Relaxed structures: I41/amd Sn(100) on P6/mmm LaCu2(10-11)

5 cells of Sn(100) on 4 of LaCu2(10-11), with [01-2] along [1-10-1]; the film is strained by +2.9% and −4.3% in the plane and +1.4% along its normal. The learned potential PET-MAD placed the film on the substrate, for up to three pairs of terminations. DFT then relaxed up to 6 Å on each side of the interface, with the rest of the substrate held and the rest of the film rigid, and the same atoms of each slab alone.

The interface (Cu40La20Sn40), relaxed in r2SCAN+rVV10:
100
Lattice="6.425 5.3449 0 -4.2833 10.6897 0 0 0 35.84" pbc="T T F"
Cu 2.134 2.304 6.83
Cu -0.007 7.649 6.83
Cu 4.276 7.649 6.83
Cu 2.134 12.994 6.83
La -0.005 0.132 6.952
La -2.147 5.477 6.952
La 2.136 5.477 6.952
La -0.005 10.821 6.952
Cu -0.007 3.255 7.449
Cu -2.149 8.6 7.449
Cu 2.134 8.6 7.449
Cu -0.007 13.944 7.449
Cu 0.002 5.208 9.035
Cu 4.285 5.208 9.035
Cu -2.14 10.553 9.035
Cu 2.143 10.553 9.035
La 2.142 2.937 9.668
La 0 8.282 9.668
La 4.283 8.282 9.668
La 2.142 13.626 9.668
Cu 0.002 0.725 9.968
Cu -2.14 6.07 9.968
Cu 2.143 6.07 9.968
Cu 0.002 11.415 9.968
Cu 0 2.439 11.791
Cu -2.142 7.784 11.791
Cu 2.142 7.784 11.791
Cu 0 13.129 11.791
La 0 5.541 12.236
La 4.283 5.541 12.236
La -2.142 10.886 12.236
La 2.142 10.886 12.236
Cu 2.142 3.297 12.681
Cu 0 8.642 12.681
Cu 4.283 8.642 12.681
Cu 2.142 13.987 12.681
Cu 2.137 5.104 14.399
Cu 4.308 10.437 14.413
Cu 0.015 10.461 14.373
Cu 2.153 15.755 14.44
La -0.006 2.805 14.933
La 2.137 8.201 14.946
La 0.006 13.559 14.889
La -2.111 8.185 14.983
Cu -0.001 5.996 15.331
Cu 4.297 5.957 15.327
Cu -2.145 11.319 15.271
Cu 2.168 11.342 15.287
Cu 2.147 2.325 17.055
Cu 2.147 13.022 17.089
Cu 4.316 7.607 17.151
Cu 0.008 7.667 17.262
La 0.005 10.826 17.42
La -2.099 5.268 17.515
La 2.14 5.413 17.452
La -4.218 10.691 17.591
Cu 0.04 3.006 18.136
Cu 2.175 8.566 18.085
Cu -0.03 13.909 18.091
Cu -2.188 8.336 18.215
Sn 2.357 2.159 19.691
Sn 4.235 7.987 19.835
Sn 1.903 13.263 19.757
Sn 1.084 7.275 20.086
Sn 0.338 4.44 20.241
Sn 3.844 5.042 20.166
Sn -1.29 9.761 20.217
Sn 1.825 10.3 20.157
Sn -1.883 6.697 20.436
Sn 0.262 0.229 20.864
Sn -1.144 12.609 22.82
Sn 3.952 8.311 22.933
Sn 1.941 13.855 22.984
Sn 0.768 4.489 23.109
Sn 3.761 4.969 23.093
Sn 0.993 7.603 23.09
Sn -1.509 9.387 23.113
Sn 1.456 10.789 23.062
Sn -1.95 6.01 23.206
Sn 0.124 1.556 23.344
Sn 0.214 0.802 26.111
Sn 0.643 4.008 26.111
Sn 3.627 5.482 26.113
Sn -1.942 6.551 26.113
Sn 1.071 7.215 26.111
Sn 4.055 8.689 26.113
Sn -1.513 9.758 26.113
Sn 1.499 10.422 26.111
Sn -1.085 12.965 26.113
Sn 1.928 13.629 26.111
Sn 0.198 1.167 29.072
Sn 0.626 4.374 29.072
Sn 3.643 5.134 29.077
Sn -1.925 6.203 29.077
Sn 1.054 7.581 29.072
Sn 4.072 8.341 29.077
Sn -1.497 9.41 29.077
Sn 1.483 10.788 29.072
Sn -1.069 12.617 29.077
Sn 1.911 13.995 29.072

The strained slab of I41/amd Sn(100) alone (Sn40), relaxed in r2SCAN+rVV10:
40
Lattice="6.425 5.3449 0 -4.2833 10.6897 0 0 0 22.4" pbc="T T F"
Sn 0.19 1.066 6.695
Sn 0.619 4.273 6.695
Sn 3.638 5.197 6.697
Sn -1.931 6.266 6.697
Sn 1.048 7.48 6.695
Sn 4.066 8.404 6.697
Sn -1.502 9.473 6.697
Sn 1.475 10.687 6.696
Sn -1.074 12.68 6.697
Sn 1.905 13.894 6.696
Sn 0.202 0.981 9.668
Sn 0.63 4.188 9.668
Sn 3.626 5.282 9.67
Sn -1.942 6.351 9.669
Sn 1.059 7.395 9.668
Sn 4.054 8.489 9.67
Sn -1.514 9.558 9.67
Sn 1.487 10.602 9.668
Sn -1.086 12.765 9.67
Sn 1.915 13.809 9.668
Sn 0.211 0.791 12.679
Sn 0.639 3.998 12.679
Sn 3.623 5.471 12.681
Sn -1.945 6.54 12.681
Sn 1.068 7.205 12.679
Sn 4.052 8.678 12.681
Sn -1.517 9.747 12.681
Sn 1.496 10.412 12.679
Sn -1.088 12.954 12.681
Sn 1.924 13.618 12.679
Sn 0.194 1.157 15.64
Sn 0.622 4.364 15.64
Sn 3.64 5.123 15.645
Sn -1.929 6.192 15.645
Sn 1.051 7.571 15.64
Sn 4.068 8.33 15.645
Sn -1.5 9.399 15.645
Sn 1.479 10.777 15.64
Sn -1.072 12.606 15.645
Sn 1.907 13.984 15.64
